Relaxed structures: amorphous SiO2/HfO2 with an oxide layer of 75% Lu and 25% Nd

Each slab has the added oxide between SiO2 below and HfO2 above. Learned potentials melted, quenched and relaxed it. DFT then relaxed only its middle, for up to 12 steps.

A slab (Hf24Lu6Nd2O108Si24), relaxed in r2SCAN:
164
Lattice="10.5 0 0 0 10.5 0 0 0 29" pbc="T T F"
O 7.792 6.409 5.303
O 9.318 0.576 5.416
O 5.131 6.697 5.411
O 0.735 9.336 5.44
O 4.4 3.028 5.493
O 6.5 4.325 5.455
O 9.634 3.344 5.586
O 7.236 1.981 5.741
O 1.735 3.892 5.678
O 2.828 7.731 5.7
O 10.344 5.91 5.794
Si 6.416 5.857 5.877
Si 8.843 1.992 6.076
Si 5.953 2.95 6.057
O 9.013 8.357 6.056
Si 0.259 4.372 6.197
Si 9.833 9.723 6.152
Si 9.035 6.769 6.258
Si 2.049 9.017 6.298
Si 3.193 3.701 6.406
O 2.794 10.474 6.405
Si 3.943 6.858 6.513
O 3.531 5.275 6.887
O 3.059 2.506 7.528
O 6.294 5.914 7.507
O 9.304 1.963 7.645
O 5.747 2.725 7.646
O 4.352 7.884 7.749
Si 2.815 0.906 7.758
O 0.318 4.396 7.824
O 8.743 6.346 7.831
O 1.593 8.544 7.78
O 9.842 10.011 7.753
O 1.346 0.961 8.448
Si 10.226 0.905 8.479
O 3.918 0.04 8.643
Si 7.461 5.685 8.608
O 7.516 4.09 8.925
Si 4.262 8.944 9.014
Si 6.053 3.352 9.115
O 1.379 6.434 9.153
Si 0.866 4.906 9.264
Si 1.574 7.999 9.271
O 4.837 4.396 9.519
O 2.163 4.006 9.654
O 5.653 8.806 9.82
O 7.11 6.517 9.921
O 2.996 8.429 9.934
O 9.792 0.628 10.021
O 8.257 8.932 9.953
O 0.455 8.704 10.239
O 6.181 2.337 10.363
O 10.248 4.904 10.424
Si 6.965 8.054 10.446
Si 3.524 4.25 10.506
Si 9.581 9.591 10.574
O 3.91 2.993 11.457
O 3.251 5.527 11.47
Si 5.444 2.545 11.824
O 9.397 3.04 12.04
Si 10.158 4.426 12.011
O 7.019 7.854 12.018
O 9.641 9.679 12.179
Lu 1.422 8.895 12.507
O 5.327 1.151 12.629
O 1.197 4.218 12.565
O 1.178 6.743 12.721
O 6.224 3.602 12.827
Si 2.221 5.481 12.778
O 3.54 8.917 12.834
O 1.724 0.467 12.913
O 9.358 5.546 12.947
Lu 10.117 1.35 12.99
Lu 7.195 5.611 13.276
Hf 3.609 0.332 13.657
Nd 7.363 9.395 13.718
O 8.171 0.94 13.844
O 3.055 5.616 14.123
O 5.881 6.991 14.156
Lu 3.848 7.537 14.458
O 0.837 8.474 14.54
Lu 6.461 2.049 14.605
Hf 10.31 6.784 14.574
O 3.468 2.098 14.656
O 8.434 7.564 14.717
O 5.581 0.005 14.924
O 0.022 2.089 14.858
O 3.197 9.658 15.285
O 7.529 5.167 15.443
O 0.392 5.334 15.763
Hf 6.769 7.099 16.025
Si 9.583 1.914 16.104
O 8.024 2.49 16.138
Si 3.806 2.41 16.199
O 5.369 2.749 16.33
O 4.843 7.64 16.362
Nd 1.229 9.692 16.716
Hf 4.719 9.747 16.737
O 6.926 8.997 16.822
O 9.79 0.532 16.878
O 3.529 1.037 17.096
O 2.77 3.344 17.077
O 10.299 7.957 17.093
Hf 8.227 4.364 17.212
O 10.052 3.021 17.285
Hf 1.071 4.463 17.453
O 7.267 6.359 17.825
O 3.172 8.901 17.786
O 6.646 4.016 18.345
O 9.723 5.288 18.279
O 1.728 6.102 18.276
O 5.606 0.246 18.372
O 1.463 0.59 18.76
Hf 10.266 7.157 18.841
Hf 7.003 9.266 18.796
Hf 2.862 1.944 18.926
O 4.365 5.658 18.892
Lu 9.992 1.45 18.991
Hf 6.601 1.988 19
Hf 3.194 7.333 18.98
O 8.047 0.405 19.091
Hf 6.159 5.755 19.343
O 1.375 3.206 19.376
O 5.258 8.091 19.449
O 8.412 2.899 19.537
O 8.528 8.14 19.514
O 4.788 2.671 19.558
O 1.368 8.206 19.571
O 3.147 1.684 21.139
O 6.648 1.685 21.141
O 10.15 1.683 21.139
O 3.151 6.936 21.131
O 6.652 6.936 21.133
O 10.15 6.935 21.131
O 3.147 4.21 21.326
O 6.649 4.212 21.329
O 10.15 4.21 21.329
O 3.155 9.463 21.328
O 6.653 9.464 21.325
O 10.15 9.462 21.329
Hf 1.398 3.093 21.621
Hf 4.898 3.096 21.618
Hf 8.398 3.095 21.62
Hf 1.402 8.347 21.612
Hf 4.903 8.347 21.612
Hf 8.4 8.347 21.614
Hf 3.153 0.43 22.722
Hf 6.652 0.431 22.722
Hf 10.151 0.43 22.723
Hf 3.149 5.683 22.714
Hf 6.65 5.683 22.716
Hf 10.151 5.683 22.716
O 1.398 1.723 23.097
O 4.895 1.728 23.095
O 8.402 1.726 23.095
O 1.401 4.533 23.146
O 4.898 4.537 23.14
O 8.399 4.535 23.144
O 1.399 6.976 23.084
O 4.9 6.978 23.086
O 8.403 6.976 23.088
O 1.403 9.781 23.142
O 4.905 9.784 23.144
O 8.398 9.782 23.147

A slab (Hf24Lu6Nd2O108Si24), relaxed in r2SCAN:
164
Lattice="10.5 0 0 0 10.5 0 0 0 29" pbc="T T F"
O 3.676 7.601 5.282
O 3.082 10.198 5.415
O 5.307 5.463 5.497
O 2.122 2.226 5.578
O 2.661 4.949 5.572
O 0.123 4.007 5.773
O 5.762 9.239 5.788
Si 3.829 6.07 5.879
O 0.396 0.261 6.006
O 7.866 4.524 6.03
O 7.292 7.121 6.022
Si 4.127 9.036 5.961
O 8.884 2.026 6.131
Si 1.704 3.715 6.135
O 8.358 9.813 6.085
Si 1.979 0.696 6.154
Si 6.698 5.622 6.378
Si 9.169 3.607 6.456
Si 7.172 8.71 6.454
Si 9.377 0.523 6.584
O 3.804 6.419 7.462
O 4.008 9.13 7.577
O 2.336 0.606 7.749
O 1.901 3.538 7.738
O 6.119 5.39 7.929
O 9.402 3.874 8.041
O 7.287 8.563 8.088
O 9.405 0.626 8.211
O 8.967 6.445 8.325
Si 3.455 10.267 8.573
Si 4.685 5.792 8.653
Si 9.754 5.168 8.946
O 0.86 5.498 8.998
Si 8.414 7.812 8.999
O 4.608 0.813 9.095
Si 2.026 4.341 9.12
O 9.657 8.8 9.309
O 3.598 4.812 9.399
O 2.542 9.314 9.531
Si 9.621 10.397 9.624
O 5.168 6.887 9.769
O 0.511 0.357 10.341
O 1.691 3.294 10.296
O 7.753 7.439 10.412
O 9.367 5.046 10.534
O 8.432 0.09 10.74
O 7.181 2.515 10.724
Si 4.419 1.028 10.78
Si 6.425 6.643 10.797
Si 1.798 9.953 10.802
O 6.331 5.074 11.039
O 3.995 2.526 11.255
O 3.095 0.238 11.403
O 5.768 0.416 11.428
Si 7.278 1.102 11.404
O 2.959 7.039 11.591
Si 2.482 3.052 11.711
O 1.019 8.9 11.784
Si 9.813 5.177 12.11
Lu 4.305 5.461 12.177
O 0.419 6.355 12.326
O 6.016 7.239 12.252
Si 1.64 7.445 12.326
O 10.078 3.585 12.496
Lu 7.245 3.712 12.5
O 2.575 4.422 12.496
O 1.631 2.103 12.704
O 7.752 1.328 12.949
O 8.543 5.454 13.079
O 5.443 4.121 13.405
Nd 9.372 10.086 13.364
Si 0.459 2.788 13.647
Si 6.364 7.872 13.718
O 2.042 7.941 13.847
O 7.451 9.027 13.841
O 4.891 8.664 13.85
O 10.433 1.408 14.352
O 3.809 6.303 14.434
Si 3.55 7.904 14.459
O 6.616 6.706 14.806
O 3.018 0.698 14.864
O 0.589 3.808 14.865
O 0.02 9.459 15.205
Nd 5.052 0.254 15.327
Lu 5.292 4.889 15.342
Lu 8.555 5.609 15.434
Lu 1.815 5.399 15.517
O 10.445 6.477 15.567
Hf 1.321 0.408 15.691
O 7.165 3.851 15.656
O 3.444 3.896 15.764
O 3.533 8.73 15.814
Lu 10.387 8.098 16.976
O 5.256 1.883 17.109
O 1.446 1.79 17.183
O 2.04 6.951 17.227
O 8.322 6.969 17.187
O 8.802 1.905 17.412
O 8.91 4.462 17.432
O 1.697 9.692 17.384
O 5.347 9.725 17.407
O 1.616 4.369 17.536
O 5.22 7.163 17.494
O 8.573 9.552 17.479
Hf 7.097 3.143 17.614
Hf 3.526 3.215 17.628
O 5.282 4.406 17.559
Hf 3.479 8.303 17.813
Hf 10.44 3.101 17.877
Hf 6.957 8.333 17.905
Hf 8.751 0.433 18.948
O 3.42 1.613 18.947
O 10.46 6.883 18.891
Hf 1.623 0.443 19.016
Hf 5.224 0.587 18.952
Hf 1.696 5.815 19
Hf 8.74 5.809 18.993
O 6.938 1.637 19.077
Hf 5.226 5.792 19.053
O 10.495 1.707 19.302
O 3.459 6.901 19.33
O 3.484 4.373 19.38
O 7.066 4.371 19.354
O 6.994 6.937 19.369
O 3.469 9.627 19.404
O 10.451 4.395 19.492
O 6.933 9.64 19.478
O 10.47 9.708 19.458
O 1.724 0.287 21.107
O 5.224 0.29 21.101
O 8.715 0.289 21.103
O 1.726 5.539 21.111
O 5.228 5.541 21.113
O 8.717 5.54 21.115
O 1.728 3.01 21.3
O 5.225 3.013 21.305
O 8.723 3.013 21.303
O 1.727 8.26 21.302
O 5.23 8.259 21.305
O 8.726 8.259 21.302
Hf 3.477 4.126 21.593
Hf 6.974 4.13 21.596
Hf 10.476 4.126 21.592
Hf 3.479 9.373 21.586
Hf 6.976 9.375 21.587
Hf 10.476 9.374 21.588
Hf 1.726 1.537 22.69
Hf 5.224 1.535 22.689
Hf 8.722 1.539 22.689
Hf 1.727 6.789 22.694
Hf 5.228 6.788 22.699
Hf 8.725 6.79 22.698
O 3.478 0.239 23.059
O 6.971 0.242 23.061
O 10.469 0.242 23.059
O 3.473 2.682 23.119
O 6.974 2.684 23.119
O 10.477 2.683 23.112
O 3.477 5.492 23.068
O 6.973 5.493 23.077
O 10.477 5.492 23.066
O 3.477 7.934 23.117
O 6.979 7.937 23.121
O 10.477 7.935 23.117

A slab (Hf24Lu6Nd2O108Si24), relaxed in r2SCAN:
164
Lattice="10.5 0 0 0 10.5 0 0 0 29" pbc="T T F"
O 2.317 4.683 5.087
O 10.159 4.002 5.25
O 4.77 3.497 5.281
O 4.715 6.122 5.358
O 7.372 3.883 5.639
Si 3.841 4.795 5.68
O 1.594 2.268 5.861
Si 1.159 3.825 5.876
O 6.919 7.622 5.892
O 6.469 1.469 6.113
O 2.811 0.039 6.233
Si 6.066 3.047 6.164
Si 8.874 3.632 6.201
O 8.157 9.908 6.234
Si 5.41 7.195 6.368
O 4.389 8.449 6.436
O 8.982 2.022 6.495
O 9.612 7.793 6.648
Si 7.846 0.887 6.79
Si 8.081 8.376 6.775
Si 2.26 1.358 7.01
Si 3.17 9.232 7.127
O 3.602 4.779 7.279
O 1.856 8.238 7.293
O 1.033 4.197 7.463
O 8.996 4.578 7.524
O 5.712 3.369 7.736
O 3.384 2.216 7.822
Si 0.318 7.854 7.769
O 5.585 6.609 7.883
O 1.217 0.791 8.113
Si 4.162 3.597 8.221
O 7.567 8.204 8.335
O 7.768 0.681 8.376
Si 10.361 4.846 8.377
O 0.245 6.421 8.542
O 3.718 9.927 8.503
O 10.392 9.069 8.745
Si 6.622 7.138 9.105
Si 0.451 0 9.283
O 7.271 5.718 9.622
Si 8.186 1.275 9.807
O 4.153 3.723 9.803
O 10.477 4.179 9.829
O 9.774 0.901 9.957
O 7.835 2.877 9.988
Si 3.146 9.605 10.046
O 1.597 10.094 10.337
O 6.267 8.151 10.399
Si 7.491 4.397 10.59
O 3.277 8.108 10.591
O 7.302 0.331 10.773
O 3.957 0.216 10.875
Si 4.669 3.63 11.33
O 6.12 4.303 11.43
Si 10.276 4.361 11.436
Si 6.857 9.386 11.376
O 8.693 4.784 11.597
O 4.847 2.169 12.113
O 10.432 2.899 12.157
O 3.522 4.372 12.161
O 0.639 5.501 12.171
Si 4.523 0.516 12.332
Nd 2.925 6.703 12.305
O 8.028 8.818 12.315
O 5.704 9.889 12.48
O 3.547 0.612 13.607
O 4.989 6.83 13.637
O 1.508 8.133 13.555
Si 10.478 2.632 13.8
Lu 3.233 2.805 13.765
Lu 10.028 9.299 13.751
O 0.302 1.083 14.139
Lu 7.153 7.997 14.146
O 1.224 3.658 14.234
O 9.167 7.336 14.153
Lu 10.199 5.579 14.306
O 9.209 3.433 14.475
O 4.147 4.496 14.786
Si 5.119 5.796 14.893
O 8.457 9.794 14.944
O 6.723 5.407 14.983
Si 1.734 7.919 15.183
O 1.517 6.301 15.356
O 6.033 9.32 15.445
O 3.146 8.576 15.589
Lu 2.314 0.258 15.749
O 7.077 2.169 15.774
O 2.786 2.291 15.761
O 0.615 8.987 15.794
Hf 7.722 4.005 16.095
Lu 2.384 4.342 16.145
Hf 7.359 0.295 16.187
O 9.377 5.233 16.331
O 4.7 6.555 16.284
Hf 4.825 8.759 16.942
O 3.724 10.391 17.287
O 1.022 0.481 17.649
O 6.438 4.507 17.682
O 8.878 0.549 17.781
O 0.943 3.877 17.779
O 3.551 4.514 17.812
O 6.305 10.28 17.822
O 0.985 7.308 17.933
O 9.032 7.565 17.873
O 6.287 7.491 17.981
Hf 10.407 2.125 18.141
O 8.743 3.306 18.081
Hf 10.083 5.794 18.117
Hf 10.325 9.133 18.134
Hf 4.902 5.927 18.347
O 3.771 7.824 18.532
Nd 2.855 0.402 19.317
Hf 7.35 4.002 19.427
Hf 7.601 7.526 19.444
Hf 7.367 0.212 19.455
Hf 2.433 3.979 19.477
O 8.665 5.644 19.508
Hf 2.192 7.242 19.561
O 8.852 9.265 19.618
O 3.512 2.417 19.651
O 1.116 9.1 19.794
O 6.686 2.125 19.876
O 0.696 2.198 19.888
O 0.894 5.604 19.891
O 3.498 5.684 19.934
O 6.181 5.684 19.974
O 6.274 9.14 20.076
O 2.138 0.41 21.617
O 7.389 0.404 21.625
O 2.136 3.912 21.621
O 7.387 3.909 21.624
O 2.131 7.419 21.619
O 7.383 7.408 21.623
O 4.863 0.41 21.818
O 10.112 0.411 21.812
O 4.863 3.91 21.818
O 10.111 3.912 21.813
O 4.858 7.41 21.815
O 10.107 7.413 21.813
Hf 0.728 2.161 22.102
Hf 5.978 2.159 22.111
Hf 0.725 5.664 22.104
Hf 5.975 5.662 22.109
Hf 0.727 9.162 22.101
Hf 5.977 9.16 22.108
Hf 3.391 0.409 23.203
Hf 8.646 0.407 23.204
Hf 3.391 3.909 23.205
Hf 8.643 3.909 23.206
Hf 3.388 7.412 23.203
Hf 8.641 7.41 23.205
O 2.099 2.163 23.574
O 4.54 2.159 23.631
O 7.352 2.162 23.58
O 9.792 2.159 23.626
O 2.096 5.666 23.574
O 4.537 5.661 23.631
O 7.349 5.662 23.579
O 9.79 5.661 23.628
O 2.099 9.166 23.575
O 4.539 9.158 23.631
O 7.349 9.159 23.581
O 9.792 9.161 23.628

A slab (Hf24Lu6Nd2O108Si24), relaxed in r2SCAN:
164
Lattice="10.5 0 0 0 10.5 0 0 0 29" pbc="T T F"
O 1.498 8.148 5.092
O 4.139 8.991 5.221
O 9.318 9.075 5.194
O 3.448 6.298 5.512
O 6.758 9.815 5.461
Si 2.994 7.885 5.695
Si 0.307 8.926 5.883
O 0.81 10.486 5.986
Si 5.265 9.789 6.148
Si 8.231 9.89 6.12
O 5.073 0.924 6.322
O 8.931 0.849 6.511
O 4.364 3.748 6.552
O 0.397 2.699 6.764
Si 3.603 5.219 6.772
Si 0.012 1.104 6.875
Si 4.455 2.186 7.159
O 2.082 4.79 7.203
O 2.825 8.132 7.302
O 10.45 8.149 7.301
O 2.952 1.601 7.357
O 5.263 8.869 7.525
O 8.076 9.159 7.553
Si 1.056 3.74 7.873
O 4.382 6.175 7.88
O 8.307 6.559 7.972
Si 9.045 8.014 8.131
Si 4.171 7.804 8.161
O 0.596 0.721 8.373
O 5.297 2.321 8.558
Si 2.056 1.378 8.691
O 6.665 4.502 8.673
O 10.365 4.466 8.679
O 1.816 2.924 9.085
Si 7.509 5.835 9.237
O 2.801 0.263 9.576
Si 5.884 3.386 9.614
O 3.818 8.259 9.692
O 9.41 8.368 9.667
O 6.827 7.084 9.966
Si 10.152 4.817 10.237
O 6.227 10.327 10.259
O 8.568 5.179 10.373
Si 2.844 9.364 10.396
O 4.67 4.042 10.524
O 6.777 2.488 10.635
O 0.378 6.247 10.613
O 1.38 8.687 10.576
Si 0.043 7.839 10.772
Lu 7.493 8.843 10.986
O 0.217 3.644 11.183
Si 6.362 1.033 11.305
O 2.44 2.111 11.668
Si 4.355 4.761 11.936
O 5.169 6.161 11.866
O 3.278 9.886 11.881
O 4.962 1.331 12.128
O 9.621 8.075 12.063
Si 0.96 2.63 12.232
O 7.475 0.451 12.347
O 2.827 5.098 12.349
Si 3.403 0.989 12.373
O 0.227 1.319 12.75
O 6.793 8.11 12.867
Si 5.769 6.933 13.133
O 4.967 3.957 13.247
Lu 9.202 6.293 13.242
O 9.153 4.231 13.438
O 1.275 3.504 13.614
Si 1.906 5.012 13.725
O 0.853 6.266 13.8
O 3.022 0.89 13.939
O 6.761 5.754 13.91
O 4.53 7.297 14.11
Si 6.069 4.248 14.37
O 7.127 3.04 14.509
Nd 7.923 0.307 14.55
Lu 0.776 1.005 14.787
Si 8.751 3.478 14.774
O 9.936 9.84 14.936
Nd 4.006 9.56 15.013
O 2.755 5.014 15.104
O 9.049 7.217 15.073
O 9.396 2.06 15.173
Lu 0.505 8.037 15.388
O 6.067 10.124 15.76
O 5.621 4.73 15.862
Hf 4.013 6.341 15.944
O 1.888 9.965 15.862
O 8.782 4.507 16.033
Lu 7.418 6.484 16.137
O 2.712 7.744 16.311
O 5.506 7.622 16.539
O 0.33 8.094 17.572
O 4.114 2.727 17.715
O 0.442 2.812 17.69
O 7.778 8.045 17.681
Hf 6.029 9.357 17.696
O 4.045 10.143 17.66
O 7.728 0.096 17.79
O 7.431 2.878 17.818
O 0.442 5.372 17.803
O 4.015 5.452 17.8
Hf 2.107 9.386 17.84
O 0.416 0.101 17.919
Lu 2.239 3.985 18.036
Hf 9.285 4.029 18.045
O 7.402 5.417 17.966
Hf 5.734 3.931 18.165
Hf 9.309 9.341 18.284
O 2.387 7.788 19.136
Hf 4.028 1.311 19.248
O 5.684 7.819 19.246
Hf 0.521 1.521 19.344
Hf 7.503 1.464 19.335
Hf 0.545 6.653 19.278
Hf 4.036 6.651 19.444
Hf 7.526 6.766 19.413
O 2.305 2.495 19.544
O 5.813 0.024 19.612
O 9.253 2.588 19.56
O 5.718 2.543 19.654
O 9.321 7.852 19.675
O 2.308 10.491 19.681
O 2.254 5.328 19.811
O 5.694 5.258 19.819
O 9.249 5.31 19.756
O 9.24 0.07 19.871
O 4.001 1.167 21.449
O 0.517 6.424 21.449
O 0.516 1.175 21.454
O 7.521 1.169 21.454
O 4.017 6.42 21.452
O 7.499 6.423 21.454
O 4.01 3.891 21.636
O 7.505 3.897 21.642
O 0.516 9.147 21.641
O 4.014 9.143 21.643
O 0.511 3.901 21.652
O 7.517 9.147 21.651
Hf 2.264 5.014 21.933
Hf 5.756 5.016 21.937
Hf 9.258 5.012 21.934
Hf 2.264 10.264 21.935
Hf 5.763 10.258 21.933
Hf 9.267 10.266 21.941
Hf 0.512 2.428 23.038
Hf 4.008 2.427 23.03
Hf 7.508 2.43 23.032
Hf 0.516 7.68 23.032
Hf 4.013 7.676 23.036
Hf 7.512 7.676 23.038
O 2.26 1.136 23.41
O 5.758 1.136 23.397
O 9.266 1.138 23.412
O 2.265 6.387 23.404
O 5.758 6.384 23.415
O 9.261 6.387 23.401
O 2.265 3.578 23.461
O 5.755 3.577 23.461
O 9.254 3.577 23.46
O 2.263 8.829 23.462
O 5.762 8.826 23.463
O 9.268 8.826 23.464

A slab (Hf24Lu6Nd2O108Si24), relaxed in r2SCAN:
164
Lattice="10.5 0 0 0 10.5 0 0 0 29" pbc="T T F"
O 9.98 6.447 5.045
O 8.835 9.25 5.066
O 1.002 4.284 5.392
O 8.344 1.584 5.473
Si 9.176 7.733 5.684
O 4.013 0.08 5.847
O 3.7 4.014 5.809
O 8.813 4.104 5.787
O 5.351 8.254 5.84
O 2.123 1.965 5.912
Si 10.143 5.045 5.886
O 7.734 7.048 5.876
Si 8.335 0.041 5.995
O 6.27 3.27 6.057
Si 2.203 3.553 6.217
Si 7.845 2.907 6.308
O 1.362 9.98 6.271
O 6.756 10.362 6.334
O 5.545 5.747 6.427
Si 2.582 0.539 6.5
Si 5.262 9.753 6.463
Si 5.084 4.227 6.625
Si 6.294 7.138 6.557
O 10.095 8.07 6.981
O 9.394 0.018 7.25
Si 0.196 9.522 7.336
O 10.331 5.324 7.488
O 1.98 3.914 7.805
O 7.871 2.614 7.923
O 2.798 0.661 8.099
O 6.611 7.559 8.104
O 4.989 9.603 8.05
O 4.756 4.007 8.195
Si 0.583 4.335 8.535
O 10.26 2.956 8.708
O 0.914 9.46 8.785
Si 6.098 8.816 8.986
Si 8.762 2.763 9.247
O 7.354 9.75 9.395
Si 2.795 0.725 9.705
Si 4.564 3.406 9.68
O 3.656 2.079 9.934
O 0.696 5.103 9.958
O 8.746 1.397 10.091
O 8.45 4.097 10.129
O 6.031 2.884 10.186
O 5.425 8.294 10.339
O 3.266 9.781 10.338
O 3.933 4.631 10.517
Si 8.034 0.049 10.632
Lu 0.559 8.81 10.649
O 1.475 0.978 10.73
O 3.12 7.177 10.919
Si 4.045 8.553 11.132
O 9.134 9.61 11.376
Si 0.475 5.51 11.522
O 6.822 0.642 11.582
Si 6.385 2.212 11.621
Si 3.415 5.689 11.617
Si 8.192 4.476 11.703
O 0.01 7.043 11.68
O 7.397 5.788 12.038
O 1.927 5.231 12.193
Si 1.499 0.683 12.349
O 7.59 3.055 12.306
O 9.814 4.584 12.318
O 5.046 2.446 12.467
O 1.236 9.574 12.522
O 4.246 8.787 12.667
O 4.322 5.704 12.925
O 3.007 0.798 12.952
O 0.383 1.413 13.253
Si 3.938 2.023 13.54
Lu 9.757 8.679 13.515
O 2.892 3.099 14.057
Nd 6.364 6.367 14.085
Lu 2.822 8.982 14.242
O 7.851 4.574 14.496
Hf 9.746 4.355 14.644
Si 10.394 1.124 14.85
O 4.772 1.553 14.844
Lu 3.038 5.184 14.76
O 9.332 10.372 14.837
O 0.859 5.568 14.852
O 8.715 7.534 14.866
O 0.837 8.309 14.858
O 9.512 2.46 15.179
O 3.695 7.286 15.162
O 6.223 8.565 15.243
O 5.33 4.676 15.482
Nd 6.801 2.655 15.594
O 1.23 0.97 15.754
O 3.429 9.941 16.038
Hf 10.429 7.085 16.203
Hf 3.221 1.918 16.319
Hf 7.745 9.267 16.359
O 3.057 3.884 16.548
O 9.482 5.138 16.479
Hf 4.665 8.29 16.711
O 7.318 0.711 17.02
O 5.048 2.335 17.326
O 9.199 8.308 17.351
Hf 4.872 4.511 17.468
O 4.557 6.438 17.533
O 1.159 7.663 17.649
O 6.496 8.447 17.725
Lu 1.911 9.814 17.703
O 6.979 3.912 17.817
O 2.664 1.412 18.157
O 10.018 2.747 18.228
Hf 8.957 4.383 18.227
O 3.569 8.753 18.364
Hf 6.422 1.564 18.885
O 9.706 5.945 18.984
O 0.073 10.054 18.991
O 3.477 4.569 19.066
Lu 3.092 6.833 19.313
Hf 10.087 7.918 19.382
O 6.041 10.341 19.485
Hf 10.057 1.36 19.623
Hf 3.058 2.782 19.742
Hf 6.378 8.456 19.793
O 8.133 1.831 20.002
O 4.861 2.162 20.109
O 8.212 7.795 20.14
O 4.92 7.234 20.247
O 1.262 7.362 20.248
O 1.252 2.085 20.28
O 3.009 3.442 21.862
O 6.513 3.447 21.865
O 10.01 3.444 21.859
O 3.024 8.696 21.87
O 6.519 8.698 21.875
O 10.015 8.693 21.871
O 3.015 0.92 22.06
O 6.515 0.923 22.066
O 10.015 0.919 22.053
O 3.015 6.173 22.057
O 6.515 6.173 22.064
O 10.015 6.172 22.058
Hf 1.264 2.038 22.344
Hf 8.266 2.038 22.347
Hf 4.764 2.038 22.351
Hf 1.266 7.288 22.352
Hf 4.767 7.29 22.356
Hf 8.267 7.292 22.357
Hf 3.011 4.702 23.444
Hf 6.513 4.703 23.448
Hf 10.013 4.702 23.442
Hf 10.017 9.956 23.449
Hf 3.016 9.954 23.451
Hf 6.517 9.956 23.456
O 1.262 3.413 23.812
O 4.762 3.413 23.818
O 8.264 3.414 23.816
O 1.269 8.664 23.821
O 4.767 8.666 23.826
O 8.267 8.665 23.829
O 1.263 0.606 23.875
O 4.763 0.605 23.88
O 8.27 0.607 23.877
O 1.264 5.852 23.873
O 4.761 5.852 23.879
O 8.266 5.853 23.877

A slab (Hf24Lu6Nd2O108Si24), relaxed in r2SCAN:
164
Lattice="10.5 0 0 0 10.5 0 0 0 29" pbc="T T F"
O 6.786 10.088 5.254
O 4.285 0.281 5.447
O 1.712 0.873 5.382
O 9.535 0.22 5.459
O 4.627 8.132 5.513
O 7.779 2.079 5.813
O 3.583 2.873 5.806
O 4.343 5.45 5.76
O 2.183 6.984 5.828
Si 5.308 9.598 5.864
Si 8.001 0.454 5.992
Si 3.167 1.306 6.014
O 9.868 6.897 6.138
Si 0.483 0.132 6.193
Si 3.774 6.914 6.224
O 8.024 4.979 6.404
O 0.832 9.074 6.467
Si 4.42 4.039 6.588
Si 0.841 7.464 6.616
Si 7.532 3.424 6.737
O 5.934 3.531 6.795
Si 8.569 6.41 7.027
O 7.524 7.674 7.269
O 5.565 9.463 7.461
O 7.997 10.326 7.521
O 0.487 0.898 7.64
O 3.092 1.121 7.62
O 3.866 6.94 7.869
Si 7.041 9.083 8.023
O 8.294 2.97 8.088
O 3.903 4.361 8.102
O 1.005 6.893 8.14
O 9.058 6.115 8.538
Si 1.804 0.98 8.585
Si 3.947 5.738 8.976
Si 10.342 6.784 9.329
O 5.431 6.209 9.541
O 1.819 2.273 9.563
Si 7.742 2.852 9.607
O 6.873 8.603 9.561
O 1.959 10.177 9.551
O 6.869 1.497 9.866
O 9.83 8.247 9.873
O 6.669 4.032 9.95
O 3.055 5.636 10.275
O 4.372 2.261 10.448
Si 6.228 7.37 10.365
O 8.985 3.055 10.625
O 0.37 5.983 10.629
Si 5.641 1.354 10.948
Si 2.804 2.276 10.851
O 5.066 10.335 10.901
O 7.241 6.379 11.168
Si 1.91 10.085 11.177
Si 6.493 4.931 11.276
Si 9.678 8.793 11.422
O 5.241 7.843 11.555
O 2.545 3.569 11.743
O 0.442 9.792 11.704
O 2.419 1.009 11.784
Si 3.245 5.006 11.768
O 2.951 9.009 11.793
O 4.94 4.878 11.938
O 8.391 9.566 11.901
Si 4.556 9.241 11.976
Si 8.95 3.526 12.18
Si 0.31 6.104 12.322
O 6.12 1.727 12.431
O 7.397 4.171 12.439
O 9.946 7.502 12.395
O 9.993 4.696 12.606
O 2.102 5.957 12.554
O 9.179 2.336 13.19
O 4.992 9.505 13.505
Nd 7.837 0.291 13.713
Lu 5.66 3.406 13.922
O 3.478 4.338 14.099
O 0.439 6.397 14.215
Hf 2.326 6.011 14.681
O 5.954 5.511 14.751
Lu 5.616 7.597 14.768
O 7.596 8.417 14.761
O 3.393 7.693 14.872
O 4.519 1.558 15.008
O 7.198 2.367 14.983
Lu 3.643 10.096 15.211
O 1.958 1.249 15.34
O 9.467 0.809 15.352
Nd 9.312 3.258 15.45
Lu 9.225 7.254 15.434
Hf 3.094 2.96 15.618
O 1.568 4.472 15.805
O 8.337 5.279 15.863
O 0.345 8.733 16.234
Hf 0.508 0.241 16.316
O 5.038 3.584 16.271
O 5.407 9.732 16.308
Lu 6.178 1.518 16.683
Hf 6.418 5.053 16.673
O 5.593 6.938 17.039
O 2.573 9.888 17.329
O 8.181 7.487 17.365
O 7.372 3.272 17.508
O 2.729 6.671 17.508
O 2.817 3.118 17.605
O 7.637 10.456 17.582
Hf 6.58 8.723 17.661
O 10.173 3.507 17.831
Lu 1.394 4.732 17.901
O 0.146 6.459 17.984
Hf 1.371 8.177 17.953
O 10.462 0.706 18.116
O 4.991 1.415 18.525
O 5.192 4.927 18.688
Hf 4.15 6.665 18.931
Hf 8.653 3.361 18.993
O 5.032 8.643 18.981
Hf 3.686 10.348 19.036
Hf 4.062 3.175 19.11
Hf 9.071 7.018 19.074
Hf 9.001 10.346 19.088
O 10.316 8.678 19.172
O 8.108 5.213 19.519
O 2.762 5.024 19.597
O 2.585 8.532 19.572
O 7.753 8.617 19.569
O 2.74 1.53 19.665
O 8.06 1.567 19.653
O 3.877 3.331 21.223
O 9.128 3.327 21.219
O 3.878 6.83 21.221
O 9.127 6.826 21.219
O 3.877 10.328 21.221
O 9.127 10.326 21.22
O 1.349 3.327 21.418
O 6.6 3.327 21.416
O 1.35 6.829 21.416
O 6.598 6.827 21.415
O 1.349 10.329 21.417
O 6.598 10.327 21.415
Hf 2.462 1.578 21.706
Hf 7.712 1.577 21.701
Hf 2.462 5.08 21.705
Hf 7.713 5.077 21.702
Hf 2.463 8.579 21.704
Hf 7.712 8.578 21.702
Hf 5.127 3.327 22.807
Hf 10.375 3.327 22.805
Hf 5.126 6.826 22.805
Hf 10.374 6.826 22.805
Hf 5.126 10.326 22.806
Hf 10.376 10.326 22.806
O 1.02 1.576 23.229
O 3.828 1.58 23.18
O 6.27 1.577 23.228
O 9.078 1.58 23.177
O 1.019 5.077 23.227
O 3.828 5.084 23.181
O 6.27 5.076 23.227
O 9.078 5.079 23.178
O 1.02 8.578 23.229
O 3.829 8.58 23.18
O 6.271 8.576 23.225
O 9.078 8.578 23.177
